Relaxed structures from a DFT study of interstitial O in amorphous In-Ga oxide (In:Ga = 1:2)

They can include metastable forms and reference structures, such as a clean host or a free molecule. Learned potentials proposed many of the starting structures, and made any amorphous part.

A periodic cell (Ga48In24O109), relaxed in r2SCAN:
181
Lattice="13.1035 0 0 0 13.1035 0 0 0 13.1035" pbc="T T T"
O 5.536 1.163 0.01
O 0.321 8.372 -0.001
O 3.007 9.77 0.108
O 3.289 12.755 0.053
Ga 2.184 7.967 0.24
In 9.591 9.822 0.159
Ga 4.611 6.122 0.272
O 8.377 8.142 0.539
O 0.772 11.384 0.855
Ga 3.334 1.248 1.021
O 6.406 6.396 1.03
O 6.036 3.45 1.127
O 6.018 9.452 1.087
O 10.693 0.603 1.183
O 8.605 2.677 1.155
In 7.787 4.75 1.294
O 3.823 7.683 1.284
O 11.515 9.94 1.299
In 6.934 1.507 1.5
Ga 4.243 9.489 1.511
Ga 0.447 3.108 1.631
Ga 11.615 5.22 1.565
O 11.662 3.243 1.679
Ga 6.974 7.991 1.744
O 9.237 11.143 1.756
O 4.173 5.236 1.941
Ga 12.689 8.439 1.863
O 1.737 1.868 2.006
Ga 10.169 2.262 2.007
O 1.291 7.449 1.968
O 9.72 5.24 2.065
O 0.333 4.836 2.344
In 11.094 11.865 2.348
O 11.666 6.984 2.353
O 6.931 12.809 2.498
O 4.164 0.928 2.586
Ga 5.207 3.859 2.768
O 3.318 10.16 2.932
In 1.343 11.12 2.858
Ga 3.733 6.735 2.962
Ga 8.177 11.673 3.122
O 1.869 6.997 3.24
O 0.089 9.511 3.33
O 6.862 4.818 3.435
In 9.842 6.804 3.389
O 7.814 7.645 3.379
O 12.719 12.469 3.372
O 6.421 2.272 3.586
O 5.018 8.118 3.574
Ga 2.782 1.584 3.714
O 9.607 2.299 3.776
O 3.744 3.265 3.796
O 2.121 12.732 3.929
In 5.609 0.333 4.038
Ga 0.57 5.617 4.014
O 9.72 12.293 4.141
O 7.447 10.378 4.203
O 10.086 8.6 4.435
In 6.271 6.572 4.545
Ga 4.348 9.618 4.517
O 4.298 5.928 4.608
In 7.881 3.303 4.68
O 4.945 11.463 4.737
O 1.266 1.887 4.795
Ga 0.377 0.178 4.852
O 12.392 4.234 4.934
Ga 8.318 8.906 4.942
In 12.059 9.012 4.974
O 12.844 6.939 5.073
Ga 3.583 4.387 5.235
O 9.88 5.608 5.182
In 10.143 1.062 5.334
O 1.781 4.764 5.28
O 4.007 0.966 5.355
O 7.111 12.904 5.474
Ga 0.665 3.316 5.741
O 2.866 9.87 5.684
O 11.626 10.949 5.737
In 3.081 12.062 5.68
Ga 6.51 11.105 5.807
Ga 9.891 11.377 5.825
O 12.125 0.997 5.959
O 7.574 7.48 5.993
O 5.676 9.362 5.994
O 7.292 4.789 6.216
Ga 11.382 5.075 6.211
O 1.039 12.309 6.318
O 8.672 2.21 6.391
O 8.723 10.101 6.429
Ga 8.648 6.025 6.51
O 4.688 3.71 6.561
Ga 4.564 1.846 6.85
Ga 0.377 7.233 6.829
O 12.809 8.912 6.926
O 9.505 12.799 6.911
Ga 7.674 0.421 7.17
O 5.033 6.561 7.183
O 2.14 7.55 7.317
Ga 2.755 9.344 7.417
In 12.93 11.001 7.406
O 0.482 2.921 7.532
O 10.669 3.961 7.517
O 12.602 5.789 7.521
Ga 5.856 8.271 7.464
Ga 6.044 4.941 7.602
O 3.74 12.031 7.625
O 6.079 1.334 7.717
Ga 12.717 1.318 7.74
O 6.796 11.513 7.694
O 9.765 6.34 7.868
Ga 3.366 6.373 7.992
O 3.22 1.689 8.139
Ga 9.57 2.572 8.14
O 2.545 4.757 8.081
Ga 8.306 10.297 8.279
O 4.291 9.028 8.45
O 1.569 10.293 8.48
O 11.104 1.496 8.569
O 7.158 8.861 8.595
Ga 2.662 0.006 8.712
O 0.741 0.172 8.825
O 8.423 1.2 8.824
O 7.072 6.099 8.79
In 0.571 4.588 8.926
O 9.792 9.203 8.976
O 11.673 11.46 9.002
O 5.626 3.992 9.125
In 5.17 11.313 9.084
Ga 10.513 4.999 9.168
In 3.639 3.365 9.308
In 8.712 7.46 9.273
O 9.164 3.749 9.646
O 8.804 11.527 9.572
In 10.267 13.019 9.562
In 6.613 1.927 9.711
O 3.806 6.566 9.794
Ga 10.97 10.071 10.025
O 12.023 4.117 10.103
O 3.492 12.248 10.135
O 0.669 6.351 10.248
Ga 1.182 9.72 10.156
O 10.341 6.373 10.435
Ga 4.145 8.514 10.427
O 6.321 12.798 10.449
O 12.567 9.119 10.513
O 2.166 4.101 10.639
In 6.108 5.913 10.613
Ga 0.453 0.062 10.706
O 4.685 2.132 10.72
O 5.246 10.001 10.736
Ga 2.347 6.061 10.908
O 2.372 8.598 10.893
O 1.81 1.172 11.129
O 7.749 7.434 11.136
Ga 7.913 12.081 11.114
O 11.854 0.334 11.226
O 1.015 11.335 11.284
In 12.181 7.099 11.433
O 9.144 0.311 11.473
O 7.165 2.851 11.508
Ga 8.858 3.525 11.498
In 4.546 0.188 11.552
O 10.771 10.813 11.73
O 5.131 7.536 11.777
Ga 1.957 2.783 11.943
Ga 11.975 3.822 11.932
O 5.091 4.839 12.034
O 10.463 2.743 12.113
In 6.597 9.049 12.089
Ga 9.178 6.882 12.243
O 7.896 10.636 12.197
Ga 5.344 3.004 12.428
O 10.584 8.057 12.393
Ga 10.581 0.878 12.459
O 8.62 5.12 12.454
O 2.693 6.317 12.643
In 12.582 10.309 12.603
O 0.38 3.128 12.818
O 11.85 5.432 12.823
Ga 2.205 11.373 12.814
O 3.414 2.744 13.049

A periodic cell (Ga48In24O109), relaxed in HSE06:
181
Lattice="13.1035 0 0 0 13.1035 0 0 0 13.1035" pbc="T T T"
O 5.582 1.17 0.002
O 0.327 8.393 0.015
O 3.286 12.77 0.046
O 3.011 9.774 0.119
Ga 2.185 7.972 0.249
In 9.596 9.833 0.151
Ga 4.619 6.127 0.276
O 8.372 8.166 0.5
O 0.786 11.384 0.862
Ga 3.296 1.245 1.042
O 6.419 6.393 1.037
O 6.048 3.455 1.133
O 6.013 9.445 1.069
O 10.688 0.608 1.175
O 8.598 2.675 1.175
In 7.797 4.749 1.292
O 3.825 7.685 1.282
O 11.516 9.961 1.296
In 6.932 1.511 1.518
Ga 4.247 9.484 1.517
Ga 0.434 3.118 1.629
Ga 11.604 5.228 1.561
O 11.653 3.247 1.677
Ga 6.991 7.997 1.713
O 9.24 11.14 1.76
O 4.185 5.247 1.94
Ga 12.689 8.44 1.859
O 1.724 1.882 2.021
Ga 10.167 2.263 2.01
O 1.299 7.447 1.981
O 9.715 5.253 2.074
O 11.65 6.997 2.337
In 11.088 11.876 2.341
O 0.31 4.837 2.352
O 6.937 12.818 2.516
O 4.146 0.91 2.593
Ga 5.215 3.872 2.762
O 3.318 10.165 2.931
In 1.339 11.116 2.861
Ga 3.736 6.742 2.958
Ga 8.178 11.672 3.123
O 1.87 6.98 3.211
O 7.825 7.662 3.347
O 0.085 9.51 3.325
O 6.866 4.812 3.446
In 9.847 6.806 3.396
O 12.707 12.459 3.375
O 6.422 2.261 3.591
O 5.003 8.126 3.567
Ga 2.788 1.582 3.732
O 9.608 2.302 3.782
O 3.761 3.261 3.786
O 2.109 12.714 3.945
In 5.601 0.325 4.043
Ga 0.579 5.608 4.018
O 9.719 12.297 4.139
O 7.464 10.39 4.226
O 10.09 8.59 4.439
In 6.282 6.597 4.497
Ga 4.339 9.623 4.519
O 4.325 5.929 4.594
In 7.868 3.289 4.681
O 1.277 1.873 4.811
O 4.935 11.463 4.755
Ga 0.375 0.166 4.854
Ga 8.326 8.908 4.95
O 12.416 4.231 4.95
In 12.056 9.014 4.962
O 12.865 6.941 5.056
Ga 3.606 4.391 5.216
O 9.91 5.618 5.186
In 10.155 1.062 5.323
O 1.802 4.75 5.264
O 4.007 0.962 5.361
O 7.084 12.903 5.494
Ga 0.686 3.31 5.747
O 2.87 9.876 5.696
O 11.606 10.932 5.743
In 3.07 12.06 5.696
Ga 6.495 11.101 5.822
Ga 9.878 11.38 5.824
O 7.591 7.447 5.941
O 12.125 1.001 5.956
O 5.678 9.338 5.971
O 7.316 4.755 6.24
Ga 11.392 5.059 6.215
O 1.019 12.293 6.32
O 8.677 2.203 6.381
O 8.735 10.093 6.441
O 4.682 3.709 6.55
Ga 8.656 6.008 6.494
Ga 0.378 7.23 6.809
Ga 4.563 1.854 6.852
O 12.816 8.908 6.897
O 9.496 12.815 6.884
Ga 7.695 0.493 7.133
O 5.032 6.552 7.209
O 2.135 7.536 7.31
Ga 2.731 9.332 7.419
In 12.915 10.984 7.397
O 0.476 2.926 7.535
O 10.67 3.959 7.521
O 12.604 5.793 7.514
Ga 5.811 8.284 7.463
Ga 6.052 4.937 7.607
O 3.711 12.039 7.641
O 6.077 1.334 7.714
Ga 12.717 1.321 7.738
O 6.753 11.448 7.701
O 9.745 6.327 7.873
Ga 3.363 6.374 8.006
O 3.229 1.701 8.149
O 2.535 4.764 8.11
Ga 9.583 2.571 8.154
Ga 8.281 10.28 8.281
O 4.264 9.01 8.443
O 1.542 10.272 8.479
O 11.101 1.475 8.564
O 7.16 8.813 8.558
Ga 2.661 0.028 8.729
O 0.744 0.189 8.833
O 8.415 1.221 8.814
O 7.072 6.054 8.828
In 0.566 4.601 8.926
O 9.758 9.198 9.02
O 11.663 11.441 8.99
O 5.607 3.964 9.102
In 5.158 11.345 9.093
Ga 10.512 5.005 9.168
In 3.635 3.366 9.318
In 8.695 7.443 9.264
O 8.787 11.542 9.545
In 10.269 13.003 9.557
In 6.604 1.934 9.703
O 9.187 3.749 9.652
O 3.792 6.572 9.806
Ga 10.974 10.055 10.028
O 12.03 4.127 10.102
O 3.509 12.285 10.147
Ga 1.176 9.723 10.163
O 0.664 6.342 10.274
O 10.342 6.378 10.432
Ga 4.14 8.515 10.426
O 12.568 9.112 10.517
O 6.317 12.805 10.455
In 6.101 5.927 10.626
Ga 0.45 0.064 10.71
O 4.691 2.139 10.73
O 2.178 4.099 10.654
O 5.259 9.991 10.701
Ga 2.345 6.05 10.919
O 2.377 8.619 10.895
O 1.788 1.183 11.136
O 7.747 7.434 11.128
Ga 7.914 12.084 11.096
O 11.853 0.325 11.224
O 1.016 11.336 11.294
In 12.171 7.098 11.432
O 9.161 0.297 11.455
O 7.172 2.866 11.486
Ga 8.861 3.538 11.493
In 4.562 0.209 11.571
O 10.786 10.796 11.731
O 5.143 7.546 11.768
Ga 11.976 3.826 11.931
Ga 1.962 2.784 11.952
O 5.108 4.843 12.044
O 10.464 2.747 12.11
In 6.603 9.062 12.07
Ga 9.177 6.891 12.227
O 7.903 10.64 12.178
Ga 10.58 0.883 12.449
Ga 5.362 3.002 12.431
O 10.589 8.05 12.399
O 8.639 5.124 12.464
O 2.705 6.334 12.642
In 12.589 10.313 12.613
O 0.384 3.141 12.82
O 11.854 5.431 12.822
Ga 2.214 11.374 12.822
O 3.419 2.718 13.053

A periodic cell (Ga48In24O109, charge -1, net moment 1 μB), relaxed in r2SCAN:
181
Lattice="13.1035 0 0 0 13.1035 0 0 0 13.1035" pbc="T T T"
O 3.244 9.993 0.027
O 5.602 1.162 0.097
O 3.461 2.753 0.124
In 9.399 10.263 0.109
O 3.153 12.845 0.107
Ga 4.568 6.131 0.34
O 0.767 8.383 0.434
O 8.625 8.423 0.799
O 6.488 6.534 0.859
O 0.702 11.36 0.943
O 6.003 9.516 1.056
O 10.775 0.709 1.186
Ga 3.29 1.248 1.171
O 8.662 2.846 1.224
O 6.1 3.53 1.195
O 3.694 7.782 1.271
In 7.876 4.917 1.385
O 11.194 9.986 1.393
Ga 11.713 5.253 1.532
In 6.988 1.617 1.596
O 9.826 5.787 1.642
Ga 4.237 9.547 1.569
Ga 6.995 8.102 1.694
O 9.124 11.595 1.66
Ga 0.454 3.061 1.752
O 11.654 3.344 1.836
O 4.288 5.36 2.038
In 10.284 7.893 2.03
Ga 10.201 2.298 2.056
O 1.727 1.815 2.173
Ga 0.589 7.927 2.24
O 0.486 4.793 2.349
O 12.122 6.958 2.306
In 11.074 11.944 2.353
O 6.888 12.927 2.586
O 4.176 0.919 2.7
Ga 5.295 3.915 2.855
In 1.33 11.166 2.893
Ga 3.617 6.802 3.019
O 3.297 10.254 2.95
O 1.798 6.945 3.249
Ga 8.15 11.796 3.179
O 7.698 7.734 3.312
O 0.273 9.403 3.312
O 12.7 12.446 3.432
O 6.93 4.918 3.453
O 4.881 8.196 3.529
O 6.492 2.387 3.707
Ga 2.819 1.6 3.834
O 9.597 2.237 3.796
O 3.779 3.31 3.807
Ga 0.623 5.565 4.033
O 10.146 8.713 4.029
O 2.104 12.722 4.033
O 7.479 10.392 4.145
In 5.641 0.436 4.161
O 9.743 12.269 4.17
In 6.256 6.699 4.488
Ga 4.288 9.673 4.537
O 4.315 5.996 4.663
Ga 8.409 8.837 4.728
In 8.044 3.466 4.772
O 4.937 11.49 4.822
Ga 0.377 0.162 4.904
O 1.316 1.853 4.925
O 12.453 4.135 4.909
In 12.063 8.91 4.862
O 12.801 6.862 5.042
O 9.738 5.103 5.197
Ga 3.642 4.419 5.264
O 1.827 4.772 5.339
O 4.003 0.984 5.44
In 10.088 0.998 5.36
O 7.182 12.861 5.47
O 2.819 9.895 5.718
O 11.635 10.835 5.692
Ga 0.739 3.328 5.793
Ga 6.551 11.043 5.76
Ga 9.914 11.303 5.826
In 3.062 12.083 5.78
O 12.075 0.96 5.942
O 7.689 7.466 5.88
O 5.676 9.293 5.915
Ga 11.328 4.838 6.16
O 7.27 4.784 6.388
Ga 8.684 5.993 6.384
O 8.729 10.015 6.356
O 0.98 12.299 6.41
O 8.665 2.14 6.451
O 4.615 3.708 6.633
Ga 0.323 7.106 6.789
O 12.809 8.815 6.85
Ga 4.538 1.881 6.947
O 9.511 12.699 6.953
Ga 7.667 0.385 7.193
O 2.112 7.426 7.229
O 5.079 6.524 7.291
Ga 5.749 8.299 7.441
Ga 2.624 9.232 7.395
In 12.908 10.877 7.387
O 0.419 2.898 7.532
O 12.544 5.668 7.469
O 10.651 3.873 7.599
O 6.035 1.21 7.748
Ga 12.678 1.284 7.686
O 6.766 11.454 7.658
O 3.61 12.054 7.742
Ga 6.144 5.007 7.825
O 9.65 6.354 7.867
Ga 3.337 6.28 7.977
Ga 9.554 2.482 8.197
O 2.484 4.691 8.191
Ga 8.286 10.276 8.22
O 3.212 1.68 8.256
O 4.197 8.975 8.369
O 7.108 8.837 8.524
O 1.487 10.128 8.542
O 11.094 1.398 8.613
Ga 2.578 0.044 8.883
O 0.675 0.274 8.882
O 8.394 1.129 8.874
In 0.472 4.486 8.973
O 9.757 9.189 8.959
O 11.656 11.302 8.988
O 5.669 3.809 9.094
Ga 10.293 5.056 9.094
In 5.115 11.423 9.069
O 7.069 6.042 9.169
In 8.59 7.516 9.282
In 3.664 3.365 9.391
O 8.719 11.494 9.569
In 10.299 12.866 9.572
In 6.586 1.939 9.727
O 9.089 3.713 9.655
O 3.771 6.573 9.751
Ga 11.045 9.89 10.026
O 11.777 4.637 10.174
O 0.773 6.27 10.214
Ga 1.121 9.614 10.25
Ga 4.188 8.405 10.269
O 3.446 12.258 10.26
O 0.004 2.785 10.414
O 6.219 12.854 10.425
O 10.147 6.5 10.466
O 12.541 8.827 10.531
Ga 0.207 0.9 10.589
O 5.211 9.965 10.554
O 4.686 2.15 10.843
O 2.353 4.102 10.825
Ga 2.434 5.967 10.918
O 2.442 8.552 10.968
Ga 7.82 12.191 11.027
In 6.501 5.948 11.14
O 1.89 1.211 11.184
O 11.798 0.235 11.277
In 12.158 6.799 11.308
O 7.88 7.746 11.34
O 9.156 0.25 11.495
Ga 8.85 3.521 11.514
O 0.9 10.947 11.491
O 7.187 2.8 11.571
In 4.504 0.226 11.668
O 10.818 10.586 11.733
O 5.142 7.582 11.754
Ga 12.125 3.655 11.861
Ga 2.03 2.818 12.091
O 10.476 2.765 12.097
O 5.103 4.839 12.129
In 6.432 9.22 12.052
Ga 9.323 6.912 12.237
O 7.674 10.838 12.216
O 8.404 5.214 12.292
Ga 10.556 0.908 12.467
Ga 5.37 2.997 12.523
O 2.766 6.353 12.637
O 10.863 7.774 12.739
O 12.082 5.258 12.79
Ga 2.092 11.423 12.824
Ga 2.511 8.211 12.886
In 12.551 9.992 12.871
O 0.427 2.942 12.993

A periodic cell (Ga48In24O109, charge -1, net moment 1 μB), relaxed in HSE06:
181
Lattice="13.1035 0 0 0 13.1035 0 0 0 13.1035" pbc="T T T"
O 3.261 9.987 0.029
O 5.655 1.171 0.083
O 3.471 2.72 0.123
In 9.411 10.273 0.114
O 3.18 12.844 0.107
Ga 4.566 6.128 0.35
O 0.778 8.407 0.443
O 8.647 8.452 0.818
O 6.503 6.531 0.854
O 6.001 9.507 1.033
O 0.743 11.372 0.951
O 10.754 0.708 1.179
Ga 3.262 1.237 1.184
O 8.654 2.846 1.246
O 6.108 3.535 1.203
O 3.7 7.777 1.268
In 7.883 4.915 1.392
O 11.207 10.02 1.391
Ga 11.703 5.256 1.531
In 6.985 1.626 1.612
Ga 4.243 9.536 1.574
Ga 0.446 3.069 1.738
O 9.822 5.784 1.669
Ga 7.012 8.107 1.666
O 9.119 11.581 1.675
O 11.649 3.338 1.815
O 4.298 5.366 2.045
In 10.285 7.888 2.024
Ga 10.197 2.3 2.06
O 1.715 1.825 2.176
Ga 0.587 7.929 2.24
O 12.118 6.97 2.282
O 0.455 4.792 2.351
In 11.059 11.958 2.36
O 6.894 12.944 2.607
O 4.159 0.906 2.706
Ga 5.305 3.921 2.859
O 3.298 10.255 2.945
In 1.331 11.16 2.901
Ga 3.615 6.803 3.02
O 1.797 6.932 3.228
Ga 8.144 11.801 3.188
O 7.667 7.768 3.305
O 0.281 9.401 3.318
O 12.691 12.436 3.43
O 6.935 4.921 3.461
O 4.855 8.201 3.533
O 6.494 2.389 3.715
Ga 2.818 1.598 3.843
O 9.605 2.246 3.803
O 3.788 3.304 3.797
Ga 0.623 5.564 4.029
O 10.144 8.698 4.018
O 2.092 12.706 4.047
In 5.629 0.438 4.164
O 7.495 10.412 4.185
O 9.737 12.281 4.172
In 6.253 6.716 4.461
Ga 4.272 9.677 4.541
O 4.329 5.992 4.657
Ga 8.411 8.837 4.731
In 8.04 3.468 4.778
In 12.053 8.919 4.847
O 4.918 11.489 4.833
Ga 0.369 0.149 4.904
O 1.313 1.84 4.926
O 12.456 4.141 4.914
O 12.81 6.872 5.018
Ga 3.646 4.417 5.249
O 9.733 5.09 5.209
O 1.829 4.758 5.316
O 3.998 0.978 5.444
In 10.094 1.004 5.354
O 7.145 12.865 5.488
O 2.817 9.899 5.731
O 11.613 10.826 5.696
Ga 0.739 3.321 5.78
O 7.695 7.445 5.846
Ga 6.523 11.046 5.774
Ga 9.897 11.307 5.826
In 3.049 12.082 5.796
O 12.073 0.967 5.937
O 5.667 9.281 5.908
Ga 11.322 4.825 6.159
O 8.672 2.143 6.441
O 7.281 4.767 6.419
Ga 8.678 5.986 6.385
O 8.759 9.994 6.375
O 0.959 12.28 6.407
O 4.587 3.697 6.619
Ga 0.318 7.111 6.761
O 12.81 8.818 6.817
Ga 4.534 1.883 6.948
O 9.496 12.719 6.927
Ga 7.674 0.43 7.172
O 2.102 7.416 7.224
O 5.083 6.517 7.318
Ga 5.728 8.305 7.441
Ga 2.607 9.221 7.397
In 12.893 10.862 7.38
O 0.408 2.911 7.521
O 12.534 5.683 7.452
O 10.653 3.868 7.597
O 6.027 1.202 7.749
Ga 12.674 1.295 7.679
O 6.737 11.405 7.662
O 3.59 12.059 7.756
Ga 6.164 5.021 7.855
O 9.633 6.342 7.875
Ga 3.337 6.287 7.987
Ga 9.559 2.482 8.199
O 2.478 4.703 8.212
Ga 8.274 10.255 8.221
O 3.219 1.689 8.265
O 4.174 8.945 8.365
O 7.116 8.795 8.504
O 1.462 10.104 8.541
O 11.089 1.381 8.604
Ga 2.584 0.063 8.9
O 0.679 0.297 8.875
O 8.382 1.149 8.862
In 0.469 4.517 8.943
O 9.73 9.183 9.015
O 11.649 11.288 8.985
O 5.654 3.783 9.06
Ga 10.303 5.05 9.092
In 5.113 11.456 9.075
O 7.076 6.016 9.22
In 8.587 7.496 9.292
In 3.663 3.368 9.392
O 8.715 11.513 9.534
In 10.307 12.857 9.566
In 6.578 1.941 9.72
O 9.107 3.711 9.653
O 3.749 6.579 9.76
Ga 11.048 9.883 10.04
O 11.795 4.585 10.153
O 0.758 6.248 10.244
Ga 4.182 8.405 10.267
Ga 1.115 9.608 10.256
O 3.474 12.292 10.267
O 0.005 2.808 10.405
O 6.226 12.857 10.433
O 10.166 6.482 10.461
O 12.542 8.817 10.519
O 5.221 9.962 10.52
Ga 0.207 0.902 10.581
O 4.696 2.158 10.847
O 2.381 4.097 10.839
Ga 2.429 5.957 10.925
O 2.443 8.56 10.973
Ga 7.83 12.188 11.008
O 1.871 1.221 11.184
In 6.513 5.972 11.186
O 11.799 0.252 11.269
In 12.155 6.811 11.316
O 7.887 7.743 11.355
O 9.175 0.233 11.476
O 7.192 2.814 11.546
Ga 8.852 3.528 11.5
O 0.917 10.935 11.507
In 4.523 0.249 11.682
O 5.153 7.598 11.742
O 10.842 10.572 11.751
Ga 12.119 3.668 11.871
In 6.428 9.237 12.03
Ga 2.045 2.811 12.091
O 10.474 2.768 12.096
O 5.122 4.845 12.147
Ga 9.337 6.896 12.212
O 7.703 10.822 12.185
O 8.42 5.211 12.301
Ga 10.554 0.913 12.459
Ga 5.39 2.997 12.524
O 2.776 6.363 12.634
O 10.854 7.76 12.739
O 12.063 5.266 12.787
Ga 2.123 11.419 12.827
Ga 2.516 8.215 12.887
In 12.576 10.031 12.899
O 0.438 2.967 12.981

A periodic cell (Ga48In24O109, charge -2), relaxed in r2SCAN:
181
Lattice="13.1035 0 0 0 13.1035 0 0 0 13.1035" pbc="T T T"
O 3.234 9.974 0.018
O 5.603 1.163 0.067
O 3.456 2.73 0.123
In 9.389 10.29 0.1
O 3.233 12.748 0.201
Ga 4.563 6.134 0.349
O 0.774 8.383 0.444
O 8.622 8.449 0.804
O 6.486 6.54 0.863
O 0.689 11.359 0.943
O 5.993 9.528 1.071
O 10.798 0.727 1.187
Ga 3.286 1.224 1.168
O 8.663 2.846 1.231
O 6.101 3.532 1.196
O 3.687 7.779 1.285
In 7.881 4.923 1.386
O 11.186 9.999 1.383
Ga 11.718 5.24 1.502
In 6.98 1.614 1.57
Ga 4.22 9.551 1.562
O 9.133 11.631 1.644
Ga 0.458 3.053 1.724
O 9.83 5.777 1.659
Ga 6.992 8.11 1.693
O 11.66 3.346 1.863
O 4.295 5.358 2.046
In 10.303 7.886 1.995
Ga 10.205 2.305 2.064
O 1.724 1.797 2.172
Ga 0.598 7.915 2.243
O 0.509 4.781 2.337
O 12.133 6.941 2.299
In 11.087 11.961 2.338
O 6.892 12.934 2.578
O 4.186 0.93 2.701
Ga 5.299 3.907 2.859
In 1.327 11.162 2.89
Ga 3.618 6.797 3.028
O 3.292 10.247 2.955
Ga 8.16 11.81 3.167
O 1.801 6.938 3.259
O 7.688 7.725 3.308
O 0.27 9.396 3.309
O 6.934 4.915 3.457
O 4.884 8.185 3.542
O 12.7 12.434 3.452
O 6.494 2.389 3.71
Ga 2.819 1.599 3.828
O 9.601 2.23 3.805
O 3.775 3.309 3.805
Ga 0.613 5.547 4.021
O 10.146 8.704 4.009
O 2.107 12.716 4.029
O 7.483 10.391 4.109
In 5.647 0.437 4.157
O 9.752 12.277 4.16
In 6.257 6.688 4.497
Ga 4.299 9.669 4.535
O 4.315 5.986 4.67
Ga 8.408 8.835 4.703
In 8.046 3.463 4.777
O 4.951 11.483 4.812
Ga 0.384 0.157 4.92
O 1.321 1.845 4.929
O 12.444 4.118 4.907
In 12.058 8.894 4.855
O 12.799 6.85 5.029
O 9.738 5.088 5.206
Ga 3.631 4.412 5.266
O 1.818 4.766 5.333
O 4.004 0.974 5.434
In 10.103 1.006 5.378
O 7.189 12.862 5.463
O 2.827 9.884 5.712
O 11.615 10.809 5.701
Ga 0.734 3.321 5.796
Ga 6.578 11.039 5.751
Ga 9.902 11.309 5.811
In 3.074 12.071 5.767
O 7.703 7.469 5.87
O 5.688 9.298 5.913
O 12.087 0.941 5.972
Ga 11.331 4.822 6.172
O 8.684 10.045 6.332
O 7.261 4.798 6.39
Ga 8.689 5.994 6.384
O 0.991 12.269 6.407
O 8.668 2.148 6.457
O 4.591 3.693 6.634
Ga 0.331 7.083 6.777
O 12.824 8.8 6.835
Ga 4.532 1.867 6.946
O 9.503 12.7 6.943
Ga 7.671 0.393 7.196
O 2.118 7.416 7.215
O 5.072 6.527 7.288
Ga 5.733 8.306 7.442
Ga 2.617 9.223 7.389
In 12.904 10.862 7.382
O 0.417 2.892 7.529
O 12.559 5.648 7.453
O 10.644 3.884 7.621
O 6.034 1.209 7.742
Ga 12.679 1.288 7.731
O 6.771 11.479 7.657
O 3.623 12.038 7.725
Ga 6.151 5.029 7.841
O 9.638 6.377 7.868
Ga 3.328 6.271 7.99
Ga 9.552 2.495 8.221
O 2.465 4.689 8.198
Ga 8.284 10.314 8.217
O 3.216 1.655 8.262
O 4.184 8.961 8.366
O 7.095 8.872 8.508
O 1.481 10.115 8.54
O 11.07 1.38 8.607
Ga 2.577 0.007 8.869
O 0.692 0.278 8.91
O 8.383 1.148 8.884
O 9.745 9.217 8.919
In 0.433 4.446 9.019
O 11.672 11.288 8.995
O 5.671 3.809 9.079
Ga 10.287 5.105 9.116
In 5.132 11.437 9.074
O 7.042 6.073 9.184
In 8.556 7.553 9.274
In 3.66 3.365 9.368
O 8.724 11.526 9.574
In 10.353 12.856 9.636
In 6.579 1.942 9.733
O 9.091 3.745 9.665
O 3.792 6.559 9.759
Ga 11.042 9.867 10.01
O 11.769 4.815 10.172
O 0.815 6.275 10.209
Ga 1.11 9.586 10.245
O 3.454 12.21 10.236
Ga 4.185 8.397 10.27
O 0.024 2.764 10.404
O 6.199 12.872 10.439
O 10.052 6.599 10.466
O 12.528 8.797 10.508
O 5.217 9.951 10.533
Ga 0.3 0.954 10.642
O 4.69 2.167 10.828
O 2.396 4.079 10.845
Ga 2.45 5.939 10.926
O 2.442 8.544 10.963
Ga 7.813 12.229 11.028
In 6.495 5.98 11.166
O 11.853 0.255 11.293
O 1.992 1.085 11.313
In 12.129 6.749 11.26
O 7.831 7.795 11.356
O 9.193 0.237 11.517
Ga 8.848 3.546 11.52
O 0.896 10.908 11.5
O 7.19 2.812 11.575
In 4.403 0.263 11.653
Ga 12.14 3.659 11.748
O 10.813 10.565 11.716
O 5.114 7.598 11.784
Ga 2.014 2.77 12.069
O 10.478 2.789 12.081
O 5.107 4.846 12.14
In 6.403 9.254 12.067
Ga 9.302 6.962 12.215
O 7.662 10.868 12.216
O 8.396 5.242 12.3
Ga 10.601 0.942 12.464
Ga 5.358 2.998 12.521
O 2.767 6.344 12.647
O 12.093 5.23 12.773
O 10.869 7.761 12.758
Ga 2.086 11.419 12.826
Ga 2.51 8.197 12.88
In 12.544 9.965 12.866
O 0.418 2.921 12.98
